Relaxed structures: amorphous SiO2/HfO2 with an oxide layer of 50% Ge and 50% Po

Each slab has the added oxide between SiO2 below and HfO2 above. Learned potentials melted, quenched and relaxed it. DFT then relaxed only its middle, for up to 12 steps.

A slab (Ge4Hf24O112Po4Si24), relaxed in r2SCAN:
168
Lattice="10.5 0 0 0 10.5 0 0 0 29" pbc="T T F"
O 7.251 0.693 5.098
O 0.292 7.362 5.128
O 4.544 0.043 5.181
O 9.718 9.804 5.213
O 3.735 7.748 5.323
O 1.915 9.595 5.253
O 0.119 4.393 5.546
O 5.562 2.706 5.571
Si 5.759 1.071 5.735
Si 0.486 8.895 5.698
Si 3.477 9.357 5.703
Si 8.717 0.44 5.83
O 9.642 1.796 5.828
O 4.323 5.068 5.828
Si 0.344 5.976 6.025
Si 3.5 6.407 6.285
Si 5.507 4.121 6.443
Si 10.071 3.192 6.54
O 1.92 6.02 6.503
O 6.832 5.11 6.575
O 9.479 6.137 6.954
O 5.866 0.78 7.331
O 8.721 3.647 7.305
O 0.529 8.757 7.332
O 3.595 9.379 7.332
O 8.28 10.356 7.301
Si 8.234 5.179 7.442
O 4.152 6.838 7.712
O 6.113 8.684 7.717
O 0.654 3.058 7.756
O 5.189 3.599 7.951
Si 6.819 10.139 7.984
Si 4.563 8.34 8.136
O 0.574 0.648 8.328
O 3.05 2.042 8.486
Si 1.407 1.985 8.678
Si 0.458 9.596 8.704
O 7.67 5.415 8.927
Si 4.348 2.85 9.114
O 9.662 9.127 9.579
O 6.909 10.35 9.568
O 4.48 8.62 9.716
O 5.432 1.937 9.94
O 1.674 9.621 9.858
O 8.247 2.083 10.194
Si 6.818 1.259 10.339
O 1.119 2.159 10.257
O 3.785 3.842 10.264
Si 7.4 5.954 10.415
O 5.913 6.602 10.565
O 8.633 6.957 10.593
Si 4.855 7.748 11.028
Si 9.46 8.27 10.955
Po 1.512 0.565 11.492
O 7.485 4.793 11.549
O 3.385 7.211 11.524
O 0.46 7.868 11.478
Si 8.689 1.68 11.739
Si 3.136 3.558 11.734
O 1.724 4.367 11.729
O 9.966 0.746 11.948
O 7.135 0.984 11.953
O 8.453 9.045 11.994
O 3.043 1.966 12.07
O 5.666 8.681 12.14
Si 1.926 7.654 12.201
O 9.855 5.288 12.539
O 8.762 2.887 12.793
Si 8.482 4.484 12.79
O 4.08 4.206 12.898
Si 0.901 5.042 12.941
Si 7.154 8.676 12.911
O 2.29 9.052 12.927
O 1.618 6.466 13.282
O 7.422 7.13 13.297
O 0.914 3.995 14.157
O 7.849 4.729 14.277
O 7.028 9.521 14.314
Po 6.119 1.307 14.526
Ge 4.387 4.423 14.599
O 5.281 5.925 14.664
Ge 7.001 6.202 14.705
Po 3.577 8.941 14.785
O 4.422 0.35 14.898
O 5.297 3.064 15.217
O 2.027 10.066 15.32
O 3.084 4.842 15.693
O 9.68 9.34 15.694
O 7.345 7.137 16.114
Po 1.184 4.155 16.174
Ge 0.54 10.29 16.167
O 6.942 0.835 16.29
O 0.088 1.475 16.32
O 0.145 5.846 16.402
Hf 7.796 9.295 16.414
O 3.592 7.833 16.472
O 6.211 8.803 17.716
O 0.967 10.18 17.911
O 8.55 0.089 18.038
O 8.757 8.041 17.991
O 8.586 2.641 18.114
O 1.969 5.066 18.059
O 5.21 5.841 18.109
Hf 3.306 6.705 18.103
O 4.997 2.873 18.159
O 8.519 5.479 18.163
O 1.527 7.667 18.222
O 4.901 0.493 18.264
O 1.996 2.242 18.34
Hf 10.291 6.669 18.308
Hf 10.307 1.484 18.375
Hf 6.798 1.621 18.379
Hf 6.975 6.85 18.351
Ge 3.649 1.696 18.869
O 3.614 8.272 19.419
Hf 5.272 9.426 19.53
Hf 8.626 4.107 19.612
Hf 5.174 4.335 19.625
Hf 1.598 9.223 19.585
O 10.461 3.047 19.689
Hf 1.787 3.971 19.73
Hf 8.679 9.343 19.678
O 6.848 3.06 19.84
O 10.347 8.217 19.935
O 3.206 0.296 20.032
O 6.899 0.335 20.013
O 10.445 5.514 19.988
O 6.94 8.185 19.96
O 10.346 0.294 20.075
O 3.399 5.546 20.056
O 6.886 5.557 20.078
O 3.56 2.984 20.164
O 1.647 4.413 21.734
O 5.146 4.411 21.732
O 8.644 4.413 21.735
O 1.648 9.663 21.731
O 5.145 9.66 21.732
O 8.644 9.663 21.729
O 1.647 1.689 21.927
O 5.146 1.687 21.927
O 8.645 1.689 21.926
O 1.645 6.938 21.925
O 5.146 6.935 21.926
O 8.645 6.937 21.926
Hf 3.395 0.572 22.218
Hf 6.895 0.572 22.217
Hf 10.396 0.575 22.213
Hf 3.394 5.822 22.215
Hf 6.894 5.822 22.217
Hf 10.394 5.823 22.218
Hf 1.647 3.158 23.317
Hf 5.146 3.157 23.315
Hf 8.646 3.158 23.317
Hf 1.647 8.408 23.314
Hf 5.146 8.406 23.316
Hf 8.646 8.408 23.313
O 3.396 2.008 23.744
O 6.896 2.008 23.743
O 10.396 2.01 23.741
O 3.396 4.449 23.688
O 6.893 4.449 23.689
O 10.395 4.451 23.69
O 3.395 7.257 23.74
O 6.896 7.258 23.742
O 10.396 7.261 23.741
O 3.395 9.699 23.689
O 6.896 9.699 23.688
O 10.395 9.701 23.683

A slab (Ge4Hf24O112Po4Si24), relaxed in r2SCAN:
168
Lattice="10.5 0 0 0 10.5 0 0 0 29" pbc="T T F"
O 6.674 5.241 5.034
O 9.338 4.465 5.174
O 5.724 2.921 5.278
O 8.583 6.984 5.263
O 5.652 0.36 5.407
O 3.814 4.537 5.489
O 0.122 8.522 5.505
O 7.84 9.416 5.501
O 0.932 2.723 5.55
O 1.144 0.239 5.748
Si 5.435 4.437 5.732
Si 8.158 5.497 5.663
O 5.369 8.294 5.654
O 3.397 1.702 5.841
O 3.029 6.829 5.87
Si 9.041 8.372 5.919
Si 5.002 1.686 6.024
Si 0.051 3.935 6.128
Si 6.322 9.556 6.067
Si 1.845 1.586 6.25
O 1.177 5.092 6.35
O 2.973 9.179 6.395
Si 1.333 9.261 6.352
Si 2.759 5.348 6.451
Si 4.019 7.942 6.486
O 5.596 4.886 7.294
O 8.157 5.403 7.291
O 9.838 3.473 7.523
O 8.956 8.503 7.541
O 5.412 1.902 7.569
O 6.14 9.698 7.685
O 1.737 1.59 7.87
O 4.577 7.365 7.922
O 0.969 8.95 7.909
O 3.217 5.222 8.034
Si 8.679 4.283 8.341
Si 4.744 5.787 8.348
O 9.903 0.354 8.603
Si 9.995 9.21 8.554
O 7.448 3.324 8.799
Si 6.194 2.343 8.91
Si 0.759 1.147 9.071
Si 6.277 10.005 9.284
O 6.845 0.996 9.455
O 9.202 4.884 9.739
O 5.13 5.643 9.888
O 0.124 2.331 9.969
O 5.225 3.047 10.011
O 1.611 0.224 10.108
O 9.826 8.716 10.077
O 7.349 9.117 10.097
O 4.892 9.989 10.16
Si 5.527 4.395 10.874
Si 8.675 9.426 10.998
O 8.96 0.517 11.218
Si 8.639 4.628 11.267
O 7.052 4.65 11.262
Si 9.922 1.808 11.358
Si 1.673 0.144 11.736
O 9.133 3.131 11.832
Si 4.752 10.224 11.772
O 3.24 0.175 12.146
O 9.317 5.686 12.235
O 0.687 1.341 12.287
O 4.79 4.417 12.287
O 1.001 9.286 12.288
O 5.731 0.914 12.362
O 1.786 6.582 12.435
O 8.47 8.777 12.438
Po 0.823 4.8 12.482
O 5.252 8.849 12.49
O 2.449 3.45 12.715
Ge 1.359 7.976 13.391
Si 3.774 3.898 13.457
O 7.021 3.049 13.866
Po 5.426 7.557 14.034
Ge 8.882 8.595 14.118
O 2.82 8.422 14.216
Po 5.933 1.432 14.331
O 4.326 2.585 14.343
O 10.39 7.717 14.327
O 0.514 4.763 14.399
O 3.607 5.096 14.497
O 7.403 7.769 14.655
O 9.141 10.048 15.042
Ge 7.048 4.037 15.377
O 4.936 8.866 15.441
O 8.541 4.864 15.615
O 5.86 5.272 15.691
O 0.058 2.125 15.8
Ge 3.141 8.641 16.04
Hf 0.015 4.037 16.182
O 2.8 6.952 16.375
O 1.854 9.901 16.353
Hf 10.357 0.276 16.47
O 6.764 2.639 16.451
Hf 3.802 5.304 16.513
O 1.982 4.125 16.806
Po 7.844 6.364 17.412
O 3.814 8.963 17.7
O 9.264 3.526 17.773
O 9.843 6.008 17.776
O 8.958 0.876 17.855
O 8.08 8.445 17.888
O 4.205 3.907 17.964
O 5.027 6.314 18.072
O 0.077 9.463 18.123
O 3.551 1.128 18.203
Hf 7.67 2.379 18.289
O 1.055 1.332 18.418
Hf 2.436 2.93 18.462
Hf 2.199 9.964 18.568
O 6.629 0.348 18.766
O 7.25 4.932 18.863
Si 7.342 9.361 19.024
O 1.965 7.852 19.178
O 1.09 4.026 19.416
Hf 4.283 7.801 19.372
Hf 9.756 4.544 19.544
Hf 5.189 4.64 19.541
O 6.116 2.728 19.564
O 6.164 8.45 19.585
Hf 10.066 0.73 19.671
Hf 4.86 1.087 19.693
Hf 0.081 8.058 19.663
O 8.934 2.586 20.085
O 8.627 9.689 20.079
O 3.701 9.823 20.116
O 3.617 2.777 20.171
O 3.825 6.044 20.223
O 9.297 6.414 20.191
O 0.907 9.881 20.327
O 4.845 0.981 21.804
O 10.096 0.989 21.809
O 4.839 4.484 21.799
O 10.09 4.498 21.806
O 4.846 7.979 21.807
O 10.098 8.004 21.816
O 2.315 0.988 22.001
O 7.565 0.988 22.005
O 2.31 4.487 21.992
O 7.562 4.494 21.999
O 2.316 7.99 22.004
O 7.568 7.992 22.011
Hf 3.426 2.738 22.281
Hf 8.675 2.743 22.286
Hf 3.43 6.237 22.282
Hf 8.68 6.242 22.295
Hf 3.431 9.738 22.288
Hf 8.684 9.743 22.3
Hf 0.842 0.991 23.394
Hf 6.091 0.986 23.392
Hf 0.842 4.491 23.389
Hf 6.088 4.487 23.387
Hf 0.848 7.992 23.399
Hf 6.093 7.985 23.396
O 1.985 2.742 23.811
O 4.79 2.737 23.758
O 7.233 2.739 23.811
O 10.041 2.75 23.76
O 1.992 6.237 23.81
O 4.795 6.23 23.761
O 7.237 6.235 23.82
O 10.049 6.247 23.769
O 1.991 9.743 23.816
O 4.796 9.734 23.765
O 7.237 9.739 23.822
O 10.047 9.75 23.78

A slab (Ge4Hf24O112Po4Si24), relaxed in r2SCAN:
168
Lattice="10.5 0 0 0 10.5 0 0 0 29" pbc="T T F"
O 9.456 5.36 5.069
O 6.75 5.894 5.09
O 4.896 7.964 5.064
O 4.37 0.25 5.365
O 0.571 7.324 5.365
O 1.628 4.806 5.451
O 4.18 5.397 5.523
O 2.514 9.02 5.466
Si 5.356 6.507 5.684
O 6.089 2.103 5.832
O 3.513 2.834 5.81
Si 0.357 5.767 5.804
Si 4.083 9.208 5.789
O 0.042 10.028 5.819
Si 8.049 5.33 5.895
Si 1.043 8.726 6.026
Si 3.06 4.377 6.124
Si 4.574 1.642 6.183
O 7.927 3.803 6.404
O 8.487 1.21 6.601
Si 7.349 2.369 6.812
Si 9.803 0.37 7.023
O 8.207 6.273 7.216
O 5.62 6.753 7.266
O 0.142 5.611 7.425
O 4.476 9.098 7.37
O 1.114 8.47 7.618
O 0.369 1.413 7.728
O 2.906 4.525 7.747
O 4.504 1.344 7.788
Si 4.758 7.742 8.204
O 9.441 9.755 8.152
O 6.78 2.412 8.348
Si 9.351 6.058 8.33
O 3.315 7.041 8.37
Si 0.017 8.71 8.775
Si 5.485 1.756 9.005
Si 2.711 5.577 9.008
O 9.509 7.495 8.99
Si 0.599 2.035 9.219
O 1.276 3.357 9.465
O 5.62 8.121 9.489
O 8.908 5.218 9.665
O 1.34 6.195 9.686
O 4.798 2.918 9.814
O 6.008 0.605 10.008
O 0.759 8.809 10.198
O 10.442 1.134 10.349
O 3.388 4.902 10.351
Si 0.939 7.275 10.822
Si 3.95 3.52 11.012
Si 6.165 8.003 10.986
Si 8.691 6.004 11.101
O 7.278 6.842 11.067
Si 6.573 0.405 11.525
O 10.025 6.874 11.497
O 6.902 9.313 11.588
O 3.159 2.186 11.657
O 2.15 7.491 11.847
O 4.798 7.883 11.885
O 7.908 1.16 12.01
O 3.149 9.968 12.137
O 4.955 3.945 12.201
O 8.518 4.997 12.335
Po 9.926 0.774 12.438
Si 3.345 8.373 12.444
O 5.355 0.828 12.505
Si 3.743 0.945 12.568
O 10.067 2.664 13.004
Si 5.288 4.474 13.673
O 4.912 6.009 13.826
Si 8.079 5.219 13.879
O 1.329 5.501 13.992
O 3.279 8.011 14.041
O 3.281 1.186 14.088
O 6.823 4.221 14.091
O 7.738 6.777 14.211
O 0.45 0.315 14.274
Po 5.893 7.698 14.573
O 4.348 3.699 14.749
Ge 2.083 6.798 14.774
Po 0.151 3.4 14.867
O 9.245 4.803 14.913
O 6.364 9.703 15.42
O 1.25 8.073 15.674
Ge 3.61 1.393 15.768
O 9.132 9.772 16.01
Hf 0.598 9.944 16.048
O 9.494 2.31 16.099
Ge 3.717 4.365 16.23
O 2.922 5.917 16.157
O 5.215 1.575 16.34
O 2.64 2.897 16.392
O 5.697 7.012 16.386
O 2.384 0.42 16.6
Ge 7.557 9.956 16.583
O 4.673 4.027 17.658
O 7.463 0.762 17.839
O 7.512 8.738 17.939
O 0.302 0.768 17.973
O 0.262 8.749 18.038
O 4.111 8.834 18.036
O 7.469 3.345 18.052
O 0.448 3.363 18.053
O 0.264 6.107 18.108
Hf 5.768 2.226 18.217
Hf 9.215 2.302 18.163
O 7.543 6.213 18.249
Hf 1.973 1.995 18.316
Po 2.273 7.501 18.279
Hf 5.75 7.424 18.39
O 4.029 6.335 18.454
Hf 9.22 7.364 18.545
O 3.917 1.335 18.562
O 2.39 3.657 19.51
Hf 7.465 4.73 19.645
Hf 0.483 4.771 19.594
Hf 4.044 10.097 19.618
Hf 4.08 4.778 19.69
Hf 0.345 10.037 19.667
Hf 7.469 10.06 19.709
O 9.234 3.658 19.794
O 2.221 8.975 19.798
O 5.694 3.582 19.875
O 5.786 8.9 19.883
O 5.894 0.931 20.005
O 9.151 0.937 19.989
O 9.137 8.833 19.985
O 1.946 0.946 20.087
O 5.806 6.143 20.124
O 2.105 6.19 20.079
O 9.252 6.155 20.162
O 0.456 5.03 21.764
O 3.963 5.031 21.766
O 7.457 5.027 21.768
O 0.456 10.28 21.764
O 3.966 10.28 21.765
O 7.457 10.278 21.768
O 0.455 2.304 21.957
O 3.958 2.305 21.959
O 7.455 2.303 21.965
O 0.458 7.555 21.956
O 3.96 7.555 21.96
O 7.458 7.554 21.962
Hf 2.208 1.191 22.248
Hf 2.208 6.441 22.248
Hf 9.207 6.439 22.25
Hf 5.707 1.188 22.253
Hf 9.205 1.188 22.251
Hf 5.709 6.438 22.252
Hf 0.457 3.775 23.346
Hf 3.958 3.774 23.349
Hf 0.459 9.025 23.347
Hf 3.961 9.025 23.349
Hf 7.456 3.774 23.351
Hf 7.46 9.024 23.351
O 2.206 5.067 23.718
O 5.707 5.065 23.725
O 9.206 5.067 23.722
O 2.209 10.317 23.717
O 5.708 10.315 23.727
O 9.208 10.316 23.724
O 2.205 2.627 23.772
O 5.704 2.624 23.779
O 9.208 2.626 23.776
O 2.208 7.877 23.773
O 5.709 7.873 23.778
O 9.211 7.876 23.774

A slab (Ge4Hf24O112Po4Si24), relaxed in r2SCAN:
168
Lattice="10.5 0 0 0 10.5 0 0 0 29" pbc="T T F"
O 3.771 7.743 5.098
O 9.585 5.311 5.202
O 9.465 2.635 5.325
O 9.933 0.17 5.376
O 1.26 6.575 5.375
O 5.697 9.625 5.379
O 1.648 9.165 5.476
O 7.476 1.032 5.739
Si 2.315 7.725 5.795
O 9.752 8.157 5.755
Si 10.224 6.617 5.94
O 6.062 6.858 5.87
Si 5.131 8.196 5.885
Si 9.016 1.282 6.093
O 4.958 1.707 6.076
Si 9.757 3.975 6.13
Si 0.182 9.459 6.092
Si 6.038 0.501 6.202
O 5.662 4.224 6.444
O 0.708 3.971 6.847
Si 4.71 3.021 7.014
O 3.136 3.356 7.042
Si 5.891 5.716 7.044
O 8.655 4.036 7.319
O 2.402 7.455 7.405
O 9.818 6.382 7.511
O 4.741 8.423 7.456
O 9.345 1.273 7.713
O 0.458 9.829 7.668
O 6.136 0.165 7.762
Si 1.774 3.389 7.912
O 4.539 5.926 7.935
O 7.151 5.95 8.033
Si 8.667 5.42 8.152
Si 3.788 7.325 8.212
O 1.317 1.88 8.343
Si 0.189 0.711 8.502
O 5.104 2.772 8.558
Si 6.482 0.189 9.309
O 1.865 4.242 9.273
O 9.03 5.136 9.7
O 7.829 9.881 9.678
O 3.786 7.725 9.766
O 6.819 1.65 9.911
O 10.334 0.152 9.997
Si 5.848 2.921 9.986
O 5.159 10.083 10.005
O 6.649 4.294 10.296
Si 4.613 8.745 10.722
Si 1.311 3.998 10.787
Si 8.953 10.263 10.799
O 0.022 3.041 10.867
Si 8.021 4.925 10.949
O 4.891 2.713 11.275
O 1.216 5.477 11.441
O 5.902 8.019 11.365
O 8.637 1.079 11.705
O 2.369 3.137 11.672
O 7.972 6.352 11.672
O 8.812 8.969 11.814
O 3.534 9.241 11.806
O 8.411 3.924 12.197
Ge 7.439 7.898 12.169
Si 3.7 2.623 12.358
Po 9.955 2.156 12.768
O 3.527 1.136 12.931
Si 1.486 6.113 12.913
O 0.826 7.58 13.029
O 0.377 0.339 13.123
O 3.124 6.276 13.163
Si 3.754 10.057 13.18
O 5.905 5.46 13.286
O 4.027 3.56 13.642
Po 6.884 3.607 13.704
O 5.274 9.844 13.677
Ge 4.307 5.296 13.947
O 7.159 8.038 13.901
O 0.903 5.096 14.012
Hf 0.837 9.22 14.075
O 8.3 1.826 14.284
O 2.75 9.432 14.255
Si 6.018 8.869 14.739
O 7.965 4.539 15.095
O 5.897 2.493 15.444
O 5.006 7.828 15.485
O 0.168 3.02 15.677
O 4.609 5.273 15.707
O 10.362 8.847 15.76
O 6.743 9.845 15.782
Hf 7.319 1.199 15.884
Hf 0.859 4.98 16.01
O 2.273 6.479 16.102
O 1.8 0.423 16.21
O 2.626 3.397 16.295
O 9.63 6.253 16.265
Ge 1.395 2.131 16.502
Ge 3.764 7.203 16.616
Po 7.324 5.845 16.668
Hf 4.649 3.422 16.818
Si 9.83 7.795 16.865
O 8.366 8.192 17.416
O 3.329 8.783 17.505
O 8.005 1.526 17.641
O 4.533 1.591 17.568
O 6.662 4.135 17.612
O 0.721 4.712 18.031
O 0.511 7.702 18.001
O 4.58 6.697 18.123
Po 1.681 10 18.098
O 0.978 1.775 18.187
O 4.162 3.829 18.728
O 7.855 6.091 18.658
O 6.252 9.887 19.277
Hf 7.863 8.233 19.443
O 8.994 9.88 19.427
O 3.277 10.458 19.377
Hf 7.833 0.887 19.474
Hf 4.255 1.88 19.47
Hf 4.458 8.712 19.468
Hf 0.711 3.333 19.622
Hf 0.606 6.295 19.557
Hf 7.646 4.306 19.714
Hf 4.122 5.525 19.871
O 9.733 4.842 19.999
O 6.203 2.19 20.083
O 9.307 2.305 20.061
O 2.134 4.999 20.06
O 2.839 7.451 20.067
O 2.44 2.329 20.196
O 9.537 7.429 20.211
O 5.926 7.532 20.166
O 5.989 4.981 20.331
O 0.759 3.6 21.763
O 4.264 3.599 21.757
O 7.763 3.6 21.76
O 0.764 8.851 21.773
O 4.266 8.851 21.773
O 7.767 8.854 21.775
O 0.763 1.073 21.961
O 4.263 1.072 21.96
O 7.763 1.072 21.968
O 0.765 6.325 21.961
O 4.265 6.325 21.956
O 7.764 6.327 21.962
Hf 2.513 2.189 22.243
Hf 6.013 2.188 22.245
Hf 9.513 2.191 22.249
Hf 2.515 7.442 22.254
Hf 6.014 7.443 22.253
Hf 9.515 7.443 22.255
Hf 0.763 4.853 23.347
Hf 4.263 4.852 23.342
Hf 7.762 4.852 23.345
Hf 0.763 10.107 23.356
Hf 4.263 10.106 23.357
Hf 7.764 10.104 23.36
O 2.515 3.56 23.713
O 6.012 3.558 23.714
O 9.51 3.56 23.72
O 2.513 8.813 23.727
O 6.015 8.81 23.729
O 9.516 8.812 23.73
O 2.513 0.756 23.778
O 6.01 0.753 23.781
O 9.514 0.755 23.782
O 2.515 6.001 23.775
O 6.011 5.999 23.774
O 9.513 6 23.775

A slab (Ge4Hf24O112Po4Si24), relaxed in r2SCAN:
168
Lattice="10.5 0 0 0 10.5 0 0 0 29" pbc="T T F"
O 0.125 0.099 5.063
O 0.422 7.996 5.121
O 2.744 9.601 5.27
O 8.546 9.056 5.367
O 8.246 1.367 5.488
Si 1.164 9.407 5.529
O 8.871 6.288 5.63
O 7.656 3.997 5.672
Si 9.131 0.048 5.77
Si 9.46 7.758 5.851
O 4.395 0.877 6.22
O 6.388 6.367 6.207
O 4.925 8.612 6.285
Si 7.702 5.45 6.406
Si 7.792 2.586 6.477
Si 3.871 9.848 6.455
O 3.899 6.18 6.927
O 3.931 3.467 7.031
Si 5.206 7.167 6.968
O 6.352 2.299 7.131
O 1.158 9.436 7.141
Si 4.771 2.083 7.263
O 9.299 10.493 7.399
O 9.624 7.905 7.486
O 8.867 2.793 7.688
Si 3.706 4.853 7.863
Si 10.282 9.322 7.947
O 7.91 5.144 8.012
O 3.472 9.816 8.043
O 5.641 7.363 8.533
O 2.251 5.004 8.562
O 4.45 1.598 8.776
Si 8.786 3.986 8.799
O 4.694 5.041 9.148
O 10.238 4.527 9.202
Si 3.748 0.248 9.312
O 0.146 9.515 9.513
Si 1.163 5.103 9.723
Si 5.239 6.435 9.84
O 2.281 0.578 9.924
O 10.067 1.468 9.87
O 7.372 0.649 9.981
O 8.123 3.239 10.084
O 0.825 6.62 10.187
O 4.908 10.052 10.209
Si 0.706 0.35 10.296
Si 8.54 1.69 10.462
O 6.438 5.93 10.777
O 4.212 7.263 10.807
Si 6.423 10.121 10.828
O 7.147 8.669 10.93
O 1.771 4.281 11.011
Po 8.182 6.955 11.312
Si 0.705 7.185 11.74
O 0.703 0.384 11.911
O 9.903 8.116 11.932
O 8.626 1.434 12.055
O 2.068 7.933 12.054
O 6.169 0.146 12.337
Si 3.661 7.772 12.273
Si 1.111 4.35 12.515
O 0 3.214 12.621
O 0.419 5.804 12.583
O 3.919 1.572 12.694
Ge 10.207 1.521 12.832
O 4.012 9.295 12.798
Si 4.735 0.19 13.121
Po 4.687 3.428 13.189
O 7.809 6.435 13.209
O 4.142 6.758 13.43
O 2.255 4.103 13.664
O 6.387 2.507 13.83
O 10.142 0.965 14.426
Po 8.899 9.725 14.578
O 5.081 0.387 14.693
O 1.794 7.139 14.711
Si 8.327 6.78 14.764
O 9.867 7.274 14.764
Si 6.29 1.419 15.089
O 4.305 3.853 15.065
O 7.499 8.086 15.249
O 7.581 0.53 15.435
Ge 1.905 4.064 15.499
O 0.176 4.429 15.461
Po 3.634 7.263 15.545
O 8.228 5.391 15.628
Ge 0.688 7.948 15.885
O 10.146 9.416 16.103
O 2.208 2.545 16.196
O 2.31 8.971 16.214
Si 9.299 4.292 16.315
O 2.714 5.461 16.334
O 5.992 2.347 16.392
O 8.69 2.839 16.536
O 5.677 5.711 16.51
Ge 5.301 4.021 16.636
O 0.803 7.281 17.582
O 9.307 4.911 17.831
O 4.055 3.771 17.905
O 6.296 0.38 17.998
O 1.091 0.6 18.003
O 3.453 7.526 18.024
O 8.658 7.635 18.025
O 6.177 7.749 18.005
O 8.801 0.404 18.128
O 3.586 0.548 18.055
Hf 7.542 2.041 18.08
O 6.653 4.013 18.083
Hf 7.32 6.018 18.132
Hf 2.277 2.24 18.248
O 1.306 4.087 18.184
Hf 2.301 9.463 18.218
Hf 2.199 5.855 18.413
Hf 7.45 9.292 18.504
Hf 10.213 0.548 19.518
Hf 10.006 7.517 19.511
Hf 4.925 0.539 19.559
Hf 10.194 4.105 19.566
Hf 4.852 7.582 19.554
O 0.749 9.179 19.551
O 6.112 2.21 19.728
Hf 5.106 3.956 19.662
O 6.003 5.848 19.685
O 0.779 2.308 19.776
O 8.765 2.488 19.753
O 0.769 5.938 19.831
O 3.544 2.361 19.988
O 3.505 5.739 19.962
O 8.666 5.833 20.005
O 3.484 9.289 19.957
O 6.029 9.298 19.969
O 8.758 9.259 20.07
O 4.622 0.564 21.656
O 9.874 0.565 21.668
O 4.622 4.071 21.661
O 9.874 4.068 21.669
O 4.622 7.564 21.658
O 9.875 7.562 21.668
O 2.093 4.068 21.848
O 2.095 0.564 21.854
O 7.347 0.565 21.858
O 7.348 4.066 21.858
O 2.092 7.561 21.854
O 7.346 7.565 21.86
Hf 3.211 2.317 22.136
Hf 8.464 2.315 22.148
Hf 3.213 5.815 22.141
Hf 3.21 9.313 22.138
Hf 8.464 5.817 22.152
Hf 8.462 9.315 22.15
Hf 0.63 0.563 23.249
Hf 5.873 0.564 23.242
Hf 0.63 4.064 23.249
Hf 5.876 4.065 23.246
Hf 5.872 7.565 23.246
Hf 0.628 7.562 23.252
O 4.58 2.316 23.61
O 9.834 2.315 23.623
O 4.578 5.824 23.619
O 9.832 5.821 23.628
O 4.579 9.316 23.611
O 9.835 9.316 23.621
O 1.777 2.317 23.665
O 7.021 2.315 23.67
O 1.776 5.81 23.672
O 7.02 5.813 23.674
O 1.778 9.312 23.671
O 7.021 9.316 23.674
